Relaxed surfaces of ZnInAsSe (R3m)

Miller indices refer to the conventional cell with roughly a = 4.2 Å, c = 20.6 Å. A slab's termination, or an adsorbate's site, needn't be the most stable one. Unless it was free, the lattice is the bulk crystal's, which may come from another functional.

A (11-20) slab (7 As, 7 In, 7 Se and 7 Zn atoms), relaxed in r2SCAN+rVV10:
28
Lattice="7.1764 0 0 -2.4266 6.8083 0 0 0 26.859" pbc="T T F"
As 2.381 0.671 6.749
Se 4.774 4.307 7.265
In 2.494 3.087 7.576
Zn -2.093 6.697 7.757
In 3.472 0.05 9.061
As 0.967 4.273 9.246
Zn 5.861 3.457 9.293
Se 5.976 0.934 9.363
As 2.281 0.834 11.272
In 2.249 3.424 11.349
Zn -0.017 0.049 11.403
Se 4.748 4.329 11.387
In 3.49 0.041 13.429
Se 5.998 0.93 13.429
Zn 5.89 3.455 13.429
As 0.992 4.266 13.429
Zn -0.017 0.049 15.456
In 2.249 3.424 15.51
Se 4.748 4.329 15.472
As 2.281 0.834 15.587
Se 5.976 0.934 17.496
Zn 5.861 3.457 17.566
As 0.967 4.273 17.612
In 3.472 0.05 17.798
Zn -2.093 6.697 19.101
In 2.494 3.087 19.283
Se 4.774 4.307 19.594
As 2.381 0.671 20.11

A (01-18) slab (7 As, 7 In, 7 Se and 7 Zn atoms), relaxed in r2SCAN+rVV10 with the first 12 atoms held:
28
Lattice="4.173 0 0 0 11.7715 0 0 0 26.9358" pbc="T T F"
As 0 7.243 11.321
Zn 2.086 2.895 11.415
In 2.086 8.747 11.368
Se 0 1.458 11.465
As 2.086 4.284 13.396
In 0 5.789 13.443
Se 2.086 10.271 13.54
Zn 0 11.708 13.491
As 0 1.326 15.471
In 2.086 2.83 15.518
Se 0 7.313 15.615
Zn 2.086 8.749 15.566
As 0 1.347 6.881
Se 0 7.102 7.22
In 2.086 2.61 7.65
Zn 2.086 8.249 7.781
As 2.086 10.205 9.197
In 0 11.747 9.173
Zn 0 5.885 9.317
Se 2.086 4.447 9.465
Se 2.086 4.493 17.568
As 2.086 10.083 17.617
In 0 11.616 17.627
Zn 0 5.933 17.776
Zn 2.086 2.613 19.067
In 2.086 8.153 19.36
Se 0 1.541 19.693
As 0 6.817 20.035

A (10-14) slab (10 As, 10 In, 10 Se and 10 Zn atoms), relaxed in r2SCAN+rVV10 with the first 20 atoms held:
40
Lattice="8.3014 0 0 0 8.346 0 0 0 29.0878" pbc="T T F"
Se 2.157 0 11.549
Se 2.157 4.173 11.549
As 6.165 0 11.651
As 6.165 4.173 11.651
Zn 4.195 0 13.056
In 8.298 0 13.089
Zn 4.195 4.173 13.056
In 8.298 4.173 13.089
Se 4.255 2.086 14.492
Se 4.255 6.259 14.492
As 8.262 2.086 14.594
As 8.262 6.259 14.594
In 2.094 2.086 16.032
Zn 6.292 2.086 15.998
In 2.094 6.259 16.032
Zn 6.292 6.259 15.998
Se 6.353 0 17.435
Se 6.353 4.173 17.435
As 2.059 0 17.537
As 2.059 4.173 17.537
In 3.978 4.173 8.234
As 4.028 1.707 8.446
As 4.029 6.639 8.446
Zn 0.164 0 8.654
Se 0.103 2.255 8.723
Se 0.103 6.091 8.723
Zn 2.228 2.086 10.11
In 6.067 2.086 10.109
Zn 2.227 6.26 10.11
In 6.067 6.26 10.109
Zn 0.063 0.115 18.875
Zn 0.063 4.058 18.875
In 4.182 0.093 19.058
In 4.182 4.08 19.058
Se 0.365 6.259 20.247
Se 8.113 2.086 20.368
Zn 2.1 2.086 20.624
As 3.861 6.259 20.656
As 4.41 2.087 20.76
In 6.294 6.259 20.777
